Relaxed point defects in TiO2 (Pbcn)

Each is one defect in a periodic cell, named by the atoms that it adds and removes. Nearby atoms may have rearranged, and its site needn't be the most stable one. Unless it was free, the lattice is the bulk crystal's, which may come from another functional.

Li in place of one Ti atom (LiO64Ti31, charge -2, atomic moments summing to 0.8 μB), loosely relaxed in HSE06:
96
Lattice="9.0906 -5.5134 0 9.0906 5.5134 0 0 -5.5134 9.7876" pbc="T T T"
O 5.774 -3.413 0.394
O 10.387 -3.384 0.396
O 1.082 -0.736 0.357
O 10.125 -0.687 0.399
O 5.556 -0.649 0.4
O 14.669 -0.646 0.394
O 5.774 2.085 0.394
O 10.327 2.071 0.402
Ti 2.262 -1.795 1.218
Ti 11.406 -1.781 1.22
Ti 15.903 -1.785 1.229
Ti 4.589 0.919 1.22
Ti 9.08 0.953 1.234
Ti 13.639 0.969 1.223
Li 9.023 -4.606 1.252
Ti 6.863 -1.872 1.289
O 12.333 -3.428 1.974
O 7.85 2.084 2.049
O 7.754 -3.311 2.109
O 17.079 -0.731 2.103
O 3.496 -0.649 2.056
O 8.06 -0.639 2.055
O 12.608 -0.647 2.055
O 12.403 2.09 2.063
O 5.575 -4.854 2.835
O 1.231 -2.117 2.845
O 10.33 -2.098 2.846
O 14.839 -2.119 2.843
O 5.568 0.679 2.844
O 10.134 0.651 2.845
O 5.74 -2.067 2.867
O 10.159 -4.914 2.977
Ti 9.099 -6.403 3.585
Ti 6.842 -3.706 3.622
Ti 11.308 -3.737 3.633
Ti 9.101 -0.972 3.673
Ti 13.626 -0.969 3.684
Ti 4.516 -0.934 3.685
Ti 6.833 1.83 3.688
Ti 11.358 1.8 3.675
O 8.044 -4.856 4.517
O 12.6 -4.845 4.499
O 3.29 -2.089 4.499
O 7.86 -2.086 4.511
O 12.416 -2.077 4.506
O 16.93 -2.105 4.498
O 8.053 0.662 4.486
O 12.601 0.667 4.497
O 5.594 -6.152 5.291
O 10.106 -6.183 5.341
O 1.235 -3.415 5.3
O 5.768 -3.393 5.313
O 10.314 -3.409 5.298
O 14.87 -3.405 5.294
O 10.137 -0.652 5.279
O 5.579 -0.642 5.294
Ti 6.841 -7.311 6.097
Ti 11.336 -7.29 6.109
Ti 4.595 -4.555 6.092
Ti 9.095 -4.548 6.11
Ti 13.627 -4.545 6.112
Ti 6.825 -1.78 6.124
Ti 9.081 0.946 6.116
Ti 11.36 -1.783 6.152
O 12.585 -6.161 6.936
O 3.336 -3.398 6.92
O 12.397 -3.407 6.938
O 16.955 -3.413 6.927
O 8.066 -0.666 6.902
O 12.599 -0.651 6.949
O 8.047 -6.173 6.959
O 7.855 -3.415 6.95
O 5.779 -7.598 7.72
O 1.058 -4.858 7.721
O 10.126 -4.86 7.747
O 14.66 -4.857 7.721
O 5.589 -4.849 7.741
O 5.787 -2.095 7.749
O 10.332 -2.101 7.732
O 10.324 -7.633 7.766
Ti 2.348 -3.742 8.477
Ti 4.578 -6.502 8.572
Ti 9.082 -6.48 8.565
Ti 13.644 -6.449 8.551
Ti 15.946 -3.752 8.584
Ti 6.827 -3.712 8.562
Ti 11.35 -3.698 8.559
Ti 9.079 -0.897 8.651
O 17.096 -4.915 9.257
O 7.877 -7.635 9.396
O 12.427 -7.598 9.37
O 3.493 -4.853 9.378
O 8.052 -4.867 9.395
O 12.592 -4.852 9.389
O 7.851 -2.116 9.398
O 12.416 -2.122 9.391

Li in place of one Ti atom (LiO64Ti31, charge -3), relaxed in HSE06:
96
Lattice="9.0906 -5.5134 0 9.0906 5.5134 0 0 -5.5134 9.7876" pbc="T T T"
O 10.426 -3.328 0.334
O 1.089 -0.728 0.348
O 5.77 -3.43 0.398
O 5.572 -0.668 0.405
O 14.675 -0.653 0.387
O 10.119 -0.649 0.394
O 5.784 2.085 0.393
O 10.327 2.083 0.399
Li 9.091 -4.539 1.235
Ti 11.326 -1.875 1.163
Ti 2.268 -1.788 1.213
Ti 15.92 -1.786 1.231
Ti 4.562 0.937 1.214
Ti 13.621 0.935 1.227
Ti 9.091 0.951 1.221
Ti 6.858 -1.876 1.281
O 12.411 -3.43 2.044
O 12.608 -0.67 2.039
O 8.062 -0.648 2.049
O 7.856 2.085 2.044
O 7.755 -3.326 2.11
O 3.506 -0.654 2.056
O 17.094 -0.725 2.093
O 12.399 2.086 2.05
O 5.567 -4.862 2.835
O 1.234 -2.111 2.835
O 10.323 -2.111 2.84
O 14.855 -2.118 2.843
O 10.13 0.653 2.84
O 5.742 -2.078 2.869
O 5.59 0.662 2.854
O 10.178 -4.907 2.975
Ti 9.106 -6.402 3.592
Ti 6.839 -3.711 3.622
Ti 11.328 -3.738 3.641
Ti 13.602 -0.969 3.645
Ti 9.101 -0.969 3.668
Ti 4.53 -0.935 3.684
Ti 6.827 1.821 3.674
Ti 11.361 1.801 3.667
O 8.05 -4.854 4.511
O 12.61 -4.851 4.509
O 3.296 -2.091 4.484
O 7.862 -2.089 4.502
O 12.406 -2.076 4.513
O 16.938 -2.096 4.497
O 8.056 0.66 4.481
O 12.59 0.67 4.489
O 5.584 -6.159 5.281
O 10.114 -6.187 5.335
O 1.232 -3.42 5.285
O 5.767 -3.395 5.311
O 10.319 -3.413 5.305
O 14.873 -3.407 5.292
O 10.136 -0.655 5.272
O 5.585 -0.647 5.298
Ti 6.818 -7.289 6.083
Ti 11.355 -7.31 6.116
Ti 9.101 -4.556 6.108
Ti 4.545 -4.522 6.117
Ti 13.637 -4.544 6.114
Ti 6.829 -1.796 6.116
Ti 11.363 -1.776 6.149
Ti 9.08 0.956 6.121
O 12.595 -6.162 6.934
O 3.324 -3.394 6.919
O 7.859 -3.418 6.946
O 12.4 -3.406 6.939
O 16.953 -3.413 6.926
O 8.066 -0.674 6.894
O 12.597 -0.645 6.949
O 8.045 -6.168 6.959
O 5.774 -7.59 7.717
O 10.318 -7.604 7.728
O 1.04 -4.854 7.72
O 10.126 -4.854 7.748
O 14.663 -4.852 7.72
O 5.592 -4.843 7.741
O 5.793 -2.092 7.746
O 10.334 -2.097 7.733
Ti 13.654 -6.448 8.547
Ti 4.581 -6.481 8.587
Ti 9.081 -6.482 8.562
Ti 2.25 -3.71 8.612
Ti 6.822 -3.71 8.566
Ti 11.354 -3.693 8.554
Ti 15.944 -3.738 8.589
Ti 9.081 -0.885 8.643
O 17.092 -4.91 9.254
O 7.858 -7.624 9.39
O 12.439 -7.591 9.361
O 3.524 -4.862 9.394
O 8.052 -4.861 9.389
O 12.592 -4.852 9.376
O 7.856 -2.111 9.394
O 12.417 -2.118 9.387
